Relaxed crystal structures

AcCrO3 (Pm-3m), relaxed in r2SCAN+U:
{"group": "Pm-3m", "cell": {"a": 3.939}, "sites": [["Cr", "1a", 0, 0, 0], ["Ac", "1b", 0.5, 0.5, 0.5], ["O", "3d", 0.5, 0, 0]]}

Sr2CrOsO6 (P4/mbm), relaxed in r2SCAN+U:
{"group": "P4/mbm", "cell": {"a": 5.486, "c": 7.898}, "sites": [["Cr", "2a", 0, 0, 0], ["Os", "2b", 0, 0, 0.5], ["Sr", "4f", 0, 0.5, 0.2208], ["O", "4e", 0, 0, 0.2543], ["O", "4g", 0.2463, 0.7463, 0], ["O", "4h", 0.2951, 0.7951, 0.5]]}

Sr2CrRuO6 (P4/mcc), relaxed in r2SCAN+U:
{"group": "P4/mcc", "cell": {"a": 5.468, "c": 7.882}, "sites": [["Cr", "2b", 0, 0, 0], ["Ru", "2d", 0.5, 0.5, 0], ["Sr", "4f", 0, 0.5, 0.25], ["O", "2a", 0, 0, 0.25], ["O", "2c", 0.5, 0.5, 0.25], ["O", "8m", 0.2251, 0.2795, 0]]}

Ba2CuCrO6 (P2), relaxed in r2SCAN+U:
{"group": "P2", "cell": {"a": 4.19, "b": 4.1, "c": 9.582, "beta": 106.84}, "sites": [["Cr", "1a", 0, 0, 0], ["Cu", "1d", 0.5, 0.8226, 0.5], ["Ba", "2e", 0.866, 0.3213, 0.2968], ["O", "1b", 0, 0.8211, 0.5], ["O", "1d", 0.5, 0.3233, 0.5], ["O", "2e", 0.267, 0.2341, 0.117], ["O", "2e", 0.82, 0.7921, 0.1017]]}

Ac2CrMoO6 (P21/m), relaxed in r2SCAN+U:
{"group": "P2_1/m", "cell": {"a": 5.687, "b": 8.105, "c": 5.727, "beta": 89.99}, "sites": [["Cr", "2c", 0, 0, 0.5], ["Mo", "2b", 0.5, 0, 0], ["Ac", "2e", 0.0202, 0.25, 0.9948], ["Ac", "2e", 0.5243, 0.25, 0.504], ["O", "2e", 0.4911, 0.25, 0.0655], ["O", "2e", 0.9906, 0.25, 0.4354], ["O", "4f", 0.2702, 0.034, 0.7141], ["O", "4f", 0.7848, 0.0351, 0.7686]]}

Sr2CrOsO6 (P4/nnc), relaxed in r2SCAN+U:
{"group": "P4/nnc", "origin": 1, "cell": {"a": 5.507, "c": 15.722}, "sites": [["Cr", "4e", 0, 0, 0.1228], ["Os", "4e", 0, 0, 0.3738], ["Sr", "4c", 0.5, 0, 0], ["Sr", "4d", 0.5, 0, 0.25], ["O", "2a", 0, 0, 0], ["O", "2b", 0, 0, 0.5], ["O", "4e", 0, 0, 0.2511], ["O", "16k", 0.2217, 0.2804, 0.1253]]}

Sr2CrOsO6 (R32), relaxed in r2SCAN+U:
{"group": "R32", "cell": {"a": 5.536, "c": 27.052}, "sites": [["Cr", "6c", 0, 0, 0.3735], ["Os", "6c", 0, 0, 0.1244], ["Sr", "3a", 0, 0, 0], ["Sr", "3b", 0, 0, 0.5], ["Sr", "6c", 0, 0, 0.2568], ["O", "9d", 0.5339, 0, 0], ["O", "9e", 0.5339, 0, 0.5], ["O", "18f", 0.4685, 0.0029, 0.2486]]}
